Relaxed structures from a DFT study of cyclo[CH(Si)CHCHCHCH] adsorbed on Co/Si-terminated CoSi(100)

They can include metastable forms and reference structures, such as a clean host or a free molecule. Learned potentials proposed many of the starting structures, and made any amorphous part.

A slab (C5Co48H5Si49), relaxed in rev-vdW-DF2 with the first 48 atoms held:
107
Lattice="12.4992 0 0 -3.1248 9.3744 0 0 0 25" pbc="T T F"
Co 0 2.219 6
Co 6.25 2.219 6
Co 3.125 5.344 6
Co 9.374 5.344 6
Co 0 8.469 6
Co 6.25 8.469 6
Si 0.983 0 6.055
Si 7.232 0 6.055
Si 4.107 3.125 6.055
Si 10.357 3.125 6.055
Si 0.983 6.25 6.055
Si 7.232 6.25 6.055
Si 4.687 0.58 6.874
Si 10.937 0.58 6.874
Co 2.468 1.562 6.929
Co 8.718 1.562 6.929
Si 1.562 3.704 6.874
Si 7.812 3.704 6.874
Co -0.657 4.687 6.929
Co 5.593 4.687 6.929
Si -1.562 6.829 6.874
Si 4.687 6.829 6.874
Co 2.468 7.812 6.929
Co 8.718 7.812 6.929
Co 4.687 2.468 8.21
Co 10.937 2.468 8.21
Co 1.562 5.593 8.21
Co 7.812 5.593 8.21
Co -1.562 8.718 8.21
Co 4.687 8.718 8.21
Si 0.58 1.562 8.264
Si 6.829 1.562 8.264
Si 3.704 4.687 8.264
Si 9.954 4.687 8.264
Si 0.58 7.812 8.264
Si 6.829 7.812 8.264
Co 5.344 0 9.139
Co 11.594 0 9.139
Si 3.125 0.983 9.084
Si 9.374 0.983 9.084
Co 2.219 3.125 9.139
Co 8.469 3.125 9.139
Si 0 4.107 9.084
Si 6.25 4.107 9.084
Co -0.906 6.25 9.139
Co 5.344 6.25 9.139
Si 3.125 7.232 9.084
Si 9.374 7.232 9.084
Co 0.02 2.216 10.423
Co 6.253 2.209 10.42
Co 3.135 5.345 10.423
Co 9.396 5.345 10.407
Co 0.006 8.462 10.43
Co 6.264 8.49 10.418
Si 7.23 0.008 10.489
Si 4.102 3.123 10.498
Si 10.365 3.134 10.484
Si 0.984 6.25 10.504
Si 7.235 6.257 10.47
Si -2.145 9.363 10.507
Si 4.692 0.558 11.306
Si 10.968 0.591 11.293
Co 2.483 1.53 11.319
Co 8.722 1.573 11.345
Si 1.575 3.698 11.306
Si 7.818 3.655 11.297
Co -0.626 4.662 11.306
Co 5.59 4.68 11.307
Si -1.572 6.809 11.322
Si 4.7 6.824 11.307
Co 2.491 7.778 11.328
Co 8.722 7.773 11.358
Co 7.859 5.497 12.532
Co 4.728 2.473 12.617
Co 10.994 2.513 12.599
Co 1.638 5.619 12.629
Co -1.536 8.72 12.627
Co 4.712 8.751 12.598
Si 9.983 4.658 12.832
Si 0.597 7.788 12.85
Si 6.83 7.888 12.758
Si 6.859 1.537 12.86
Si 0.615 1.555 12.872
Si 3.772 4.698 12.896
Si 9.482 0.96 13.442
Co 2.23 3.082 13.397
Si 6.266 4.036 13.442
Co -0.924 6.185 13.416
Co 2.211 9.311 13.415
Co 8.447 9.361 13.396
Si 3.212 0.929 13.475
Si 0.11 4.082 13.474
Co 5.465 6.215 13.466
Si 3.266 7.2 13.508
Co 8.456 3.06 13.606
Si 9.429 7.188 13.62
Si 7.439 6.166 14.689
C 8.865 3.835 15.588
H 9.944 3.983 15.629
C 8.231 2.572 15.693
H 8.761 1.639 15.892
C 7.925 4.887 16.114
C 6.874 2.798 16.202
H 6.124 2.014 16.319
C 6.697 4.119 16.475
H 5.776 4.58 16.83
H 8.359 5.487 16.931

A slab (C5Co48H5Si49), relaxed in rev-vdW-DF2 with the first 48 atoms held:
107
Lattice="12.4992 0 0 -3.1248 9.3744 0 0 0 25" pbc="T T F"
Co 0 2.219 6
Co 6.25 2.219 6
Co 3.125 5.344 6
Co 9.374 5.344 6
Co 0 8.469 6
Co 6.25 8.469 6
Si 0.983 0 6.055
Si 7.232 0 6.055
Si 4.107 3.125 6.055
Si 10.357 3.125 6.055
Si 0.983 6.25 6.055
Si 7.232 6.25 6.055
Si 4.687 0.58 6.874
Si 10.937 0.58 6.874
Co 2.468 1.562 6.929
Co 8.718 1.562 6.929
Si 1.562 3.704 6.874
Si 7.812 3.704 6.874
Co -0.657 4.687 6.929
Co 5.593 4.687 6.929
Si -1.562 6.829 6.874
Si 4.687 6.829 6.874
Co 2.468 7.812 6.929
Co 8.718 7.812 6.929
Co 4.687 2.468 8.21
Co 10.937 2.468 8.21
Co 1.562 5.593 8.21
Co 7.812 5.593 8.21
Co -1.562 8.718 8.21
Co 4.687 8.718 8.21
Si 0.58 1.562 8.264
Si 6.829 1.562 8.264
Si 3.704 4.687 8.264
Si 9.954 4.687 8.264
Si 0.58 7.812 8.264
Si 6.829 7.812 8.264
Co 5.344 0 9.139
Co 11.594 0 9.139
Si 3.125 0.983 9.084
Si 9.374 0.983 9.084
Co 2.219 3.125 9.139
Co 8.469 3.125 9.139
Si 0 4.107 9.084
Si 6.25 4.107 9.084
Co -0.906 6.25 9.139
Co 5.344 6.25 9.139
Si 3.125 7.232 9.084
Si 9.374 7.232 9.084
Co 0.005 2.22 10.417
Co 6.275 2.217 10.422
Co 3.134 5.335 10.416
Co 9.385 5.345 10.426
Co 0.017 8.494 10.412
Co 6.256 8.463 10.425
Si 0.981 0.018 10.48
Si 4.115 3.136 10.486
Si 10.354 3.133 10.503
Si 0.981 6.239 10.485
Si 7.232 6.25 10.504
Si 4.11 9.364 10.505
Si 4.736 0.586 11.284
Si 10.938 0.567 11.298
Co 8.741 1.537 11.316
Si 1.559 3.647 11.318
Si 7.823 3.701 11.308
Co -0.664 4.686 11.332
Co 5.618 4.661 11.305
Si -1.562 6.84 11.286
Si 4.677 6.806 11.313
Co 8.732 7.788 11.316
Co 2.478 1.579 11.352
Co 2.475 7.753 11.355
Co 4.762 2.503 12.59
Co 10.993 2.487 12.616
Co 1.562 5.455 12.569
Co 7.88 5.625 12.629
Co 4.718 8.717 12.62
Co -1.533 8.772 12.578
Si 0.582 7.9 12.722
Si 0.608 1.569 12.818
Si 6.878 1.553 12.872
Si 3.718 4.644 12.854
Si 10.014 4.722 12.904
Si 6.853 7.797 12.866
Si 3.281 0.907 13.429
Co 8.481 3.089 13.401
Co 5.324 6.183 13.401
Co -0.819 6.299 13.429
Co 2.228 9.337 13.377
Co 8.458 9.332 13.4
Si 9.469 0.941 13.468
Si 6.357 4.082 13.47
Si 9.5 7.232 13.492
Si -0.08 4.09 13.621
Si 3.196 7.172 13.608
Co 2.319 2.965 13.7
Si 1.17 6.294 14.684
C 1.125 2.433 15.415
H 0.631 1.462 15.494
C 0.365 3.729 15.506
C 2.734 4.03 15.572
C 2.511 2.632 15.683
H 3.712 4.495 15.714
C 1.452 4.771 15.863
H 3.237 1.881 15.993
H -0.516 3.729 16.163
H 1.405 5.076 16.924

A slab (C5Co48H5Si49), relaxed in rev-vdW-DF2 with the first 48 atoms held:
107
Lattice="12.4992 0 0 -3.1248 9.3744 0 0 0 25" pbc="T T F"
Co 0 2.219 6
Co 6.25 2.219 6
Co 3.125 5.344 6
Co 9.374 5.344 6
Co 0 8.469 6
Co 6.25 8.469 6
Si 0.983 0 6.055
Si 7.232 0 6.055
Si 4.107 3.125 6.055
Si 10.357 3.125 6.055
Si 0.983 6.25 6.055
Si 7.232 6.25 6.055
Si 4.687 0.58 6.874
Si 10.937 0.58 6.874
Co 2.468 1.562 6.929
Co 8.718 1.562 6.929
Si 1.562 3.704 6.874
Si 7.812 3.704 6.874
Co -0.657 4.687 6.929
Co 5.593 4.687 6.929
Si -1.562 6.829 6.874
Si 4.687 6.829 6.874
Co 2.468 7.812 6.929
Co 8.718 7.812 6.929
Co 4.687 2.468 8.21
Co 10.937 2.468 8.21
Co 1.562 5.593 8.21
Co 7.812 5.593 8.21
Co -1.562 8.718 8.21
Co 4.687 8.718 8.21
Si 0.58 1.562 8.264
Si 6.829 1.562 8.264
Si 3.704 4.687 8.264
Si 9.954 4.687 8.264
Si 0.58 7.812 8.264
Si 6.829 7.812 8.264
Co 5.344 0 9.139
Co 11.594 0 9.139
Si 3.125 0.983 9.084
Si 9.374 0.983 9.084
Co 2.219 3.125 9.139
Co 8.469 3.125 9.139
Si 0 4.107 9.084
Si 6.25 4.107 9.084
Co -0.906 6.25 9.139
Co 5.344 6.25 9.139
Si 3.125 7.232 9.084
Si 9.374 7.232 9.084
Co 0.025 2.217 10.422
Co 6.255 2.22 10.417
Co 3.135 5.345 10.426
Co 9.383 5.335 10.416
Co 0.005 8.463 10.425
Co 6.266 8.494 10.411
Si 7.23 0.018 10.48
Si 4.103 3.133 10.502
Si 10.364 3.136 10.487
Si 7.23 6.239 10.485
Si 0.981 6.25 10.504
Si -2.14 9.364 10.505
Si 4.687 0.567 11.297
Si 10.984 0.586 11.284
Co 2.49 1.537 11.316
Si 7.808 3.648 11.318
Si 1.573 3.701 11.308
Co -0.632 4.661 11.306
Co 5.584 4.687 11.331
Si -1.573 6.806 11.314
Si 4.686 6.841 11.286
Co 2.482 7.789 11.316
Co 8.727 1.579 11.352
Co 8.723 7.753 11.355
Co 4.741 2.487 12.614
Co 11.01 2.503 12.591
Co 7.81 5.455 12.569
Co 1.629 5.625 12.628
Co -1.532 8.717 12.621
Co 4.715 8.773 12.578
Si 6.83 7.902 12.722
Si 6.856 1.57 12.818
Si 0.627 1.553 12.872
Si 9.966 4.643 12.858
Si 3.764 4.723 12.904
Si 0.603 7.796 12.866
Si 9.529 0.908 13.43
Co 2.231 3.089 13.4
Co -0.927 6.183 13.402
Co 5.429 6.301 13.427
Co 2.207 9.332 13.4
Co 8.477 9.337 13.378
Si 3.218 0.942 13.467
Si 0.107 4.082 13.471
Si 3.249 7.232 13.492
Si 6.167 4.091 13.62
Si 9.445 7.172 13.609
Co 8.565 2.964 13.704
Si 7.418 6.295 14.683
C 7.361 2.435 15.416
H 6.863 1.467 15.498
C 6.606 3.734 15.505
C 8.975 4.028 15.578
C 8.747 2.631 15.688
H 9.954 4.489 15.724
C 7.695 4.773 15.864
H 9.47 1.877 16.001
H 5.721 3.737 16.159
H 7.645 5.079 16.926

A slab (C5Co48H5Si49), relaxed in rev-vdW-DF2 with the first 48 atoms held:
107
Lattice="12.4992 0 0 -3.1248 9.3744 0 0 0 25" pbc="T T F"
Co 0 2.219 6
Co 6.25 2.219 6
Co 3.125 5.344 6
Co 9.374 5.344 6
Co 0 8.469 6
Co 6.25 8.469 6
Si 0.983 0 6.055
Si 7.232 0 6.055
Si 4.107 3.125 6.055
Si 10.357 3.125 6.055
Si 0.983 6.25 6.055
Si 7.232 6.25 6.055
Si 4.687 0.58 6.874
Si 10.937 0.58 6.874
Co 2.468 1.562 6.929
Co 8.718 1.562 6.929
Si 1.562 3.704 6.874
Si 7.812 3.704 6.874
Co -0.657 4.687 6.929
Co 5.593 4.687 6.929
Si -1.562 6.829 6.874
Si 4.687 6.829 6.874
Co 2.468 7.812 6.929
Co 8.718 7.812 6.929
Co 4.687 2.468 8.21
Co 10.937 2.468 8.21
Co 1.562 5.593 8.21
Co 7.812 5.593 8.21
Co -1.562 8.718 8.21
Co 4.687 8.718 8.21
Si 0.58 1.562 8.264
Si 6.829 1.562 8.264
Si 3.704 4.687 8.264
Si 9.954 4.687 8.264
Si 0.58 7.812 8.264
Si 6.829 7.812 8.264
Co 5.344 0 9.139
Co 11.594 0 9.139
Si 3.125 0.983 9.084
Si 9.374 0.983 9.084
Co 2.219 3.125 9.139
Co 8.469 3.125 9.139
Si 0 4.107 9.084
Si 6.25 4.107 9.084
Co -0.906 6.25 9.139
Co 5.344 6.25 9.139
Si 3.125 7.232 9.084
Si 9.374 7.232 9.084
Co 0.011 2.224 10.433
Co 6.258 2.216 10.425
Co 3.143 5.334 10.419
Co 9.386 5.35 10.42
Co 0.013 8.47 10.419
Co 6.266 8.465 10.429
Si 0.981 0.027 10.459
Si 7.236 0.002 10.488
Si 4.103 3.117 10.505
Si 10.362 3.135 10.502
Si 0.995 6.238 10.479
Si 7.235 6.243 10.498
Si 4.687 0.573 11.315
Si 10.96 0.565 11.327
Co 2.484 1.532 11.338
Co 8.731 1.538 11.295
Si 1.562 3.684 11.318
Si 7.82 3.692 11.304
Co -0.656 4.696 11.344
Co 5.614 4.653 11.316
Si -1.552 6.826 11.28
Si 4.703 6.81 11.305
Co 2.52 7.783 11.296
Co 8.717 7.811 11.334
Co 4.722 2.472 12.625
Co 10.98 2.468 12.618
Co 1.611 5.594 12.594
Co 7.869 5.597 12.624
Co -1.548 8.727 12.564
Co 4.744 8.746 12.618
Si 0.674 7.772 12.716
Si 0.591 1.536 12.849
Si 6.847 7.787 12.823
Si 6.848 1.548 12.863
Si 3.732 4.66 12.851
Si 10.033 4.659 12.927
Si 9.442 0.954 13.424
Co 2.189 3.073 13.426
Co 8.475 3.07 13.402
Co 5.344 6.191 13.407
Si 9.446 7.128 13.426
Co 2.214 9.29 13.409
Si 0.076 4.114 13.53
Si 6.347 4.053 13.478
Co -0.881 6.299 13.474
Si 3.237 7.181 13.479
Si 3.206 0.929 13.579
Co 8.474 9.23 13.617
Si -0.936 8.197 14.713
C 11.251 0.184 15.62
C 8.909 8.349 15.593
H 8.452 7.384 15.83
H 10.186 0.169 15.868
C -0.373 1.26 16.089
C -2.212 8.679 16.128
H -0.681 2.303 16.156
C 0.856 0.77 16.389
H 1.713 1.356 16.723
H -1.936 8.066 17.001

A slab (C5Co48H5Si49), relaxed in rev-vdW-DF2 with the first 48 atoms held:
107
Lattice="12.4992 0 0 -3.1248 9.3744 0 0 0 25" pbc="T T F"
Co 0 2.219 6
Co 6.25 2.219 6
Co 3.125 5.344 6
Co 9.374 5.344 6
Co 0 8.469 6
Co 6.25 8.469 6
Si 0.983 0 6.055
Si 7.232 0 6.055
Si 4.107 3.125 6.055
Si 10.357 3.125 6.055
Si 0.983 6.25 6.055
Si 7.232 6.25 6.055
Si 4.687 0.58 6.874
Si 10.937 0.58 6.874
Co 2.468 1.562 6.929
Co 8.718 1.562 6.929
Si 1.562 3.704 6.874
Si 7.812 3.704 6.874
Co -0.657 4.687 6.929
Co 5.593 4.687 6.929
Si -1.562 6.829 6.874
Si 4.687 6.829 6.874
Co 2.468 7.812 6.929
Co 8.718 7.812 6.929
Co 4.687 2.468 8.21
Co 10.937 2.468 8.21
Co 1.562 5.593 8.21
Co 7.812 5.593 8.21
Co -1.562 8.718 8.21
Co 4.687 8.718 8.21
Si 0.58 1.562 8.264
Si 6.829 1.562 8.264
Si 3.704 4.687 8.264
Si 9.954 4.687 8.264
Si 0.58 7.812 8.264
Si 6.829 7.812 8.264
Co 5.344 0 9.139
Co 11.594 0 9.139
Si 3.125 0.983 9.084
Si 9.374 0.983 9.084
Co 2.219 3.125 9.139
Co 8.469 3.125 9.139
Si 0 4.107 9.084
Si 6.25 4.107 9.084
Co -0.906 6.25 9.139
Co 5.344 6.25 9.139
Si 3.125 7.232 9.084
Si 9.374 7.232 9.084
Co 0.01 2.22 10.425
Co 6.255 2.209 10.423
Co 3.139 5.341 10.417
Co 9.385 5.348 10.424
Co 0.022 8.475 10.418
Co 6.265 8.464 10.423
Si 0.988 0.005 10.493
Si 7.236 0.001 10.49
Si 4.101 3.112 10.496
Si 10.356 3.13 10.49
Si 7.232 6.249 10.496
Si 0.987 6.261 10.482
Si 4.692 0.556 11.345
Si 10.95 0.579 11.294
Co 2.467 1.543 11.339
Co 8.736 1.528 11.311
Si 1.558 3.725 11.287
Si 7.814 3.675 11.298
Co 5.602 4.648 11.306
Co -0.655 4.687 11.31
Si -1.557 6.822 11.315
Si 4.7 6.82 11.29
Co 2.496 7.808 11.3
Co 8.745 7.793 11.347
Co 4.703 2.454 12.61
Co 10.968 2.498 12.606
Co 7.828 5.565 12.604
Co 1.598 5.652 12.601
Co -1.439 8.746 12.622
Co 4.754 8.74 12.61
Si 6.834 1.522 12.826
Si 0.585 1.627 12.832
Si 3.737 4.682 12.847
Si 0.642 7.808 12.802
Si 6.865 7.802 12.839
Si 9.998 4.643 12.868
Co 8.449 3.046 13.408
Co 2.175 3.147 13.369
Co 5.354 6.194 13.38
Si 3.251 7.169 13.448
Co 8.508 9.339 13.442
Si 9.481 0.944 13.479
Si 6.312 4.03 13.463
Si 0.071 4.139 13.485
Co -0.955 6.262 13.477
Si 9.363 7.04 13.479
Si 3.179 1.012 13.609
Co 2.251 9.244 13.553
Si -2.248 8.823 14.704
C 1.365 9.136 15.389
C 3.25 0.631 15.544
H 5.485 0.21 15.626
H 1.732 7.01 16.018
C 1.028 7.842 15.952
H 3.4 1.565 16.102
C -0.97 9.087 16.125
C -0.276 7.777 16.339
H -0.765 6.904 16.771
H 1.643 0.106 17.018
